Relaxed structures from a DFT study of AlClI adsorbed on Al/Rh-terminated RhAl(110)

They can include metastable forms and reference structures, such as a clean host or a free molecule. Learned potentials proposed many of the starting structures, and made any amorphous part.

A slab (Al33ClIRh32), relaxed in rev-vdW-DF2 with the first 32 atoms held:
67
Lattice="10.3569 0 0 -3.4523 9.7646 0 0 0 25" pbc="T T F"
Rh 0.863 1.221 6
Al 3.452 1.221 6
Rh 6.042 1.221 6
Al 8.631 1.221 6
Al 0 3.662 6
Rh 2.589 3.662 6
Al 5.178 3.662 6
Rh 7.768 3.662 6
Rh -0.863 6.103 6
Al 1.726 6.103 6
Rh 4.315 6.103 6
Al 6.905 6.103 6
Al -1.726 8.544 6
Rh 0.863 8.544 6
Al 3.452 8.544 6
Rh 6.042 8.544 6
Al 0 0 8.114
Rh 2.589 0 8.114
Al 5.178 0 8.114
Rh 7.768 0 8.114
Rh -0.863 2.441 8.114
Al 1.726 2.441 8.114
Rh 4.315 2.441 8.114
Al 6.905 2.441 8.114
Al -1.726 4.882 8.114
Rh 0.863 4.882 8.114
Al 3.452 4.882 8.114
Rh 6.042 4.882 8.114
Rh -2.589 7.324 8.114
Al 0 7.324 8.114
Rh 2.589 7.324 8.114
Al 5.179 7.324 8.114
Rh 0.86 1.221 10.187
Al 3.451 1.224 10.243
Rh 6.05 1.216 10.183
Al -0.014 3.642 10.238
Rh 2.57 3.671 10.19
Al 5.18 3.66 10.242
Rh 7.769 3.659 10.186
Rh -0.848 6.088 10.19
Rh 4.299 6.116 10.2
Al 6.908 6.103 10.243
Al -1.729 8.544 10.242
Rh 0.881 8.533 10.2
Rh 6.034 8.551 10.183
Al 8.633 1.224 10.257
Al 1.735 6.116 10.264
Al 3.456 8.55 10.264
Rh 2.59 0.006 12.243
Rh 4.323 2.435 12.243
Rh 6.047 4.885 12.243
Rh 7.758 7.328 12.243
Rh 7.773 0.009 12.263
Rh -0.855 2.453 12.265
Rh 0.863 4.882 12.312
Al 0.011 0.007 12.439
Al 5.162 0.019 12.407
Al 6.907 2.455 12.439
Al 3.475 4.843 12.397
Al -0.045 7.332 12.396
Rh 2.595 7.332 12.35
Al 5.202 7.314 12.407
Al 1.741 2.446 12.454
Al -1.728 4.898 12.453
Al 1.059 5.183 14.621
I 2.577 7.323 15.16
Cl 0.45 4.375 16.474

A slab (Al33ClIRh32), relaxed in rev-vdW-DF2 with the first 32 atoms held:
67
Lattice="10.3569 0 0 -3.4523 9.7646 0 0 0 25" pbc="T T F"
Rh 0.863 1.221 6
Al 3.452 1.221 6
Rh 6.042 1.221 6
Al 8.631 1.221 6
Al 0 3.662 6
Rh 2.589 3.662 6
Al 5.178 3.662 6
Rh 7.768 3.662 6
Rh -0.863 6.103 6
Al 1.726 6.103 6
Rh 4.315 6.103 6
Al 6.905 6.103 6
Al -1.726 8.544 6
Rh 0.863 8.544 6
Al 3.452 8.544 6
Rh 6.042 8.544 6
Al 0 0 8.114
Rh 2.589 0 8.114
Al 5.178 0 8.114
Rh 7.768 0 8.114
Rh -0.863 2.441 8.114
Al 1.726 2.441 8.114
Rh 4.315 2.441 8.114
Al 6.905 2.441 8.114
Al -1.726 4.882 8.114
Rh 0.863 4.882 8.114
Al 3.452 4.882 8.114
Rh 6.042 4.882 8.114
Rh -2.589 7.324 8.114
Al 0 7.324 8.114
Rh 2.589 7.324 8.114
Al 5.179 7.324 8.114
Rh 0.863 1.215 10.197
Al 3.46 1.215 10.248
Rh 6.035 1.231 10.197
Al -0.005 3.666 10.245
Rh 2.595 3.664 10.197
Al 5.187 3.672 10.241
Rh 7.771 3.652 10.193
Rh -0.853 6.103 10.194
Rh 4.314 6.102 10.182
Al 6.898 6.107 10.249
Al -1.734 8.533 10.241
Rh 0.851 8.547 10.197
Al 3.457 8.541 10.244
Rh 6.042 8.546 10.182
Al 8.629 1.22 10.263
Al 1.726 6.104 10.263
Rh 2.603 0.018 12.315
Al 1.73 2.438 12.312
Rh 4.303 2.422 12.315
Rh -0.882 2.499 12.301
Rh 0.801 4.881 12.302
Rh 6.02 4.876 12.257
Rh -2.591 7.345 12.257
Rh 2.602 7.313 12.254
Rh 4.329 9.756 12.254
Al 0.01 0.011 12.441
Al 3.446 4.87 12.441
Al 8.561 4.931 12.391
Al 5.183 7.32 12.437
Al 1.776 9.729 12.379
Al 6.885 2.437 12.479
Al -0.002 7.343 12.479
Al 3.423 1.242 14.259
I 0.31 3.441 14.645
Cl 3.557 1.148 16.359

A slab (Al33ClIRh32), relaxed in rev-vdW-DF2 with the first 32 atoms held:
67
Lattice="10.3569 0 0 -3.4523 9.7646 0 0 0 25" pbc="T T F"
Rh 0.863 1.221 6
Al 3.452 1.221 6
Rh 6.042 1.221 6
Al 8.631 1.221 6
Al 0 3.662 6
Rh 2.589 3.662 6
Al 5.178 3.662 6
Rh 7.768 3.662 6
Rh -0.863 6.103 6
Al 1.726 6.103 6
Rh 4.315 6.103 6
Al 6.905 6.103 6
Al -1.726 8.544 6
Rh 0.863 8.544 6
Al 3.452 8.544 6
Rh 6.042 8.544 6
Al 0 0 8.114
Rh 2.589 0 8.114
Al 5.178 0 8.114
Rh 7.768 0 8.114
Rh -0.863 2.441 8.114
Al 1.726 2.441 8.114
Rh 4.315 2.441 8.114
Al 6.905 2.441 8.114
Al -1.726 4.882 8.114
Rh 0.863 4.882 8.114
Al 3.452 4.882 8.114
Rh 6.042 4.882 8.114
Rh -2.589 7.324 8.114
Al 0 7.324 8.114
Rh 2.589 7.324 8.114
Al 5.179 7.324 8.114
Rh 0.844 1.23 10.19
Al 3.453 1.218 10.242
Rh 6.043 1.218 10.187
Al 8.617 1.2 10.238
Rh 7.782 3.647 10.19
Rh 2.573 3.675 10.201
Al 5.182 3.662 10.243
Rh -0.845 6.092 10.201
Rh 4.308 6.109 10.183
Al 6.902 6.103 10.242
Al -1.727 8.548 10.243
Rh 0.872 8.539 10.183
Rh 6.039 8.544 10.187
Al 0.01 3.675 10.264
Al 1.73 6.109 10.264
Al 3.455 8.548 10.257
Rh 4.321 2.444 12.243
Rh 6.033 4.887 12.243
Rh -2.588 7.33 12.244
Rh -0.856 9.758 12.243
Rh 7.776 0.011 12.265
Rh -0.863 2.441 12.311
Rh 2.596 7.332 12.263
Al 5.181 0.013 12.439
Al 1.749 2.402 12.396
Rh 0.869 4.891 12.35
Al 3.476 4.873 12.407
Al 8.586 4.891 12.396
Al -0.016 7.343 12.407
Al 5.19 7.331 12.439
Al 0.015 0.004 12.454
Al 6.904 2.457 12.454
Al -0.653 2.735 14.62
I 0.861 4.876 15.16
Cl 9.119 1.907 16.473

A slab (Al33ClIRh32), relaxed in rev-vdW-DF2 with the first 32 atoms held:
67
Lattice="10.3569 0 0 -3.4523 9.7646 0 0 0 25" pbc="T T F"
Rh 0.863 1.221 6
Al 3.452 1.221 6
Rh 6.042 1.221 6
Al 8.631 1.221 6
Al 0 3.662 6
Rh 2.589 3.662 6
Al 5.178 3.662 6
Rh 7.768 3.662 6
Rh -0.863 6.103 6
Al 1.726 6.103 6
Rh 4.315 6.103 6
Al 6.905 6.103 6
Al -1.726 8.544 6
Rh 0.863 8.544 6
Al 3.452 8.544 6
Rh 6.042 8.544 6
Al 0 0 8.114
Rh 2.589 0 8.114
Al 5.178 0 8.114
Rh 7.768 0 8.114
Rh -0.863 2.441 8.114
Al 1.726 2.441 8.114
Rh 4.315 2.441 8.114
Al 6.905 2.441 8.114
Al -1.726 4.882 8.114
Rh 0.863 4.882 8.114
Al 3.452 4.882 8.114
Rh 6.042 4.882 8.114
Rh -2.589 7.324 8.114
Al 0 7.324 8.114
Rh 2.589 7.324 8.114
Al 5.179 7.324 8.114
Rh 0.851 1.224 10.197
Al 3.457 1.217 10.244
Rh 6.042 1.223 10.182
Al 8.623 1.209 10.241
Al 0.008 3.656 10.247
Rh 2.582 3.672 10.197
Rh 7.768 3.656 10.197
Rh -0.858 6.105 10.197
Al 1.734 6.114 10.241
Rh 4.319 6.094 10.193
Al 6.899 6.107 10.245
Rh 0.861 8.543 10.182
Al 3.446 8.549 10.249
Rh 6.051 8.544 10.193
Al 5.177 3.661 10.263
Al -1.726 8.546 10.263
Rh 7.766 0.023 12.257
Rh 4.329 2.432 12.254
Rh -0.85 2.461 12.315
Al -1.723 4.88 12.312
Rh 0.849 4.864 12.315
Rh 6.022 4.942 12.301
Rh 2.567 7.318 12.257
Rh 7.705 7.322 12.302
Rh -0.85 9.755 12.254
Al 1.776 2.406 12.378
Al 6.914 2.453 12.441
Al -0.008 7.311 12.441
Al 5.108 7.374 12.391
Al 1.731 9.761 12.437
Al -0.003 0.02 12.478
Al 3.433 4.878 12.478
Al -0.027 3.681 14.259
I 7.215 5.883 14.645
Cl 0.104 3.587 16.359

A slab (Al33ClIRh32), relaxed in rev-vdW-DF2 with the first 32 atoms held:
67
Lattice="10.3569 0 0 -3.4523 9.7646 0 0 0 25" pbc="T T F"
Rh 0.863 1.221 6
Al 3.452 1.221 6
Rh 6.042 1.221 6
Al 8.631 1.221 6
Al 0 3.662 6
Rh 2.589 3.662 6
Al 5.178 3.662 6
Rh 7.768 3.662 6
Rh -0.863 6.103 6
Al 1.726 6.103 6
Rh 4.315 6.103 6
Al 6.905 6.103 6
Al -1.726 8.544 6
Rh 0.863 8.544 6
Al 3.452 8.544 6
Rh 6.042 8.544 6
Al 0 0 8.114
Rh 2.589 0 8.114
Al 5.178 0 8.114
Rh 7.768 0 8.114
Rh -0.863 2.441 8.114
Al 1.726 2.441 8.114
Rh 4.315 2.441 8.114
Al 6.905 2.441 8.114
Al -1.726 4.882 8.114
Rh 0.863 4.882 8.114
Al 3.452 4.882 8.114
Rh 6.042 4.882 8.114
Rh -2.589 7.324 8.114
Al 0 7.324 8.114
Rh 2.589 7.324 8.114
Al 5.179 7.324 8.114
Rh 0.871 1.214 10.182
Rh 6.024 1.232 10.203
Al 8.634 1.221 10.243
Rh 2.604 3.65 10.203
Al -0.003 3.66 10.242
Rh 7.755 3.676 10.187
Rh -0.863 6.104 10.187
Al 1.724 6.107 10.243
Rh 4.331 6.097 10.187
Al 6.915 6.12 10.242
Al 3.452 8.541 10.242
Rh 6.042 8.545 10.187
Rh 0.854 8.55 10.181
Al 3.451 1.22 10.269
Al 5.167 3.649 10.263
Al -1.729 8.54 10.252
Rh -0.851 2.437 12.243
Rh 0.856 4.878 12.246
Rh 2.581 7.335 12.241
Rh 4.313 9.757 12.246
Rh 6.029 4.865 12.31
Rh 7.761 7.312 12.26
Rh -0.872 9.752 12.26
Al 1.706 2.443 12.41
Rh 4.314 2.444 12.35
Al 6.96 2.436 12.387
Al 3.427 4.934 12.391
Al -0.003 7.309 12.438
Al 1.733 9.746 12.408
Al 6.891 9.757 12.438
Al 8.624 4.869 12.462
Al 5.169 7.312 12.461
Al 5.672 4.364 14.585
Cl 4.421 2.561 14.988
I 6.361 5.383 16.756

A slab (Al33ClIRh32), relaxed in rev-vdW-DF2 with the first 32 atoms held:
67
Lattice="10.3569 0 0 -3.4523 9.7646 0 0 0 25" pbc="T T F"
Rh 0.863 1.221 6
Al 3.452 1.221 6
Rh 6.042 1.221 6
Al 8.631 1.221 6
Al 0 3.662 6
Rh 2.589 3.662 6
Al 5.178 3.662 6
Rh 7.768 3.662 6
Rh -0.863 6.103 6
Al 1.726 6.103 6
Rh 4.315 6.103 6
Al 6.905 6.103 6
Al -1.726 8.544 6
Rh 0.863 8.544 6
Al 3.452 8.544 6
Rh 6.042 8.544 6
Al 0 0 8.114
Rh 2.589 0 8.114
Al 5.178 0 8.114
Rh 7.768 0 8.114
Rh -0.863 2.441 8.114
Al 1.726 2.441 8.114
Rh 4.315 2.441 8.114
Al 6.905 2.441 8.114
Al -1.726 4.882 8.114
Rh 0.863 4.882 8.114
Al 3.452 4.882 8.114
Rh 6.042 4.882 8.114
Rh -2.589 7.324 8.114
Al 0 7.324 8.114
Rh 2.589 7.324 8.114
Al 5.179 7.324 8.114
Rh 0.868 1.214 10.187
Al 3.439 1.204 10.239
Rh 6.021 1.238 10.188
Al 8.632 1.215 10.234
Rh 2.612 3.648 10.188
Al 0.014 3.658 10.235
Rh 7.751 3.684 10.217
Rh -0.885 6.113 10.19
Al 1.719 6.102 10.232
Rh 4.338 6.093 10.213
Rh 0.853 8.547 10.186
Rh 6.059 8.531 10.184
Al 3.445 8.556 10.237
Al 5.187 3.675 10.281
Al 6.902 6.099 10.254
Al -1.726 8.547 10.261
Rh 7.768 0 12.232
Rh -0.845 2.431 12.239
Rh 0.856 4.89 12.226
Rh 2.564 7.345 12.241
Rh 2.597 0.012 12.269
Rh 4.317 2.445 12.308
Rh 7.699 7.297 12.296
Al 10.342 0.004 12.423
Al 6.956 2.396 12.381
Al -1.654 4.835 12.427
Al 3.38 4.921 12.384
Al -0.007 7.314 12.405
Al 5.104 7.373 12.405
Al 5.191 0.019 12.477
Al 1.732 2.464 12.472
Rh 6.011 4.88 12.455
Al 4.999 3.454 14.307
I 7.276 6.109 14.719
Cl 5.013 3.479 16.411
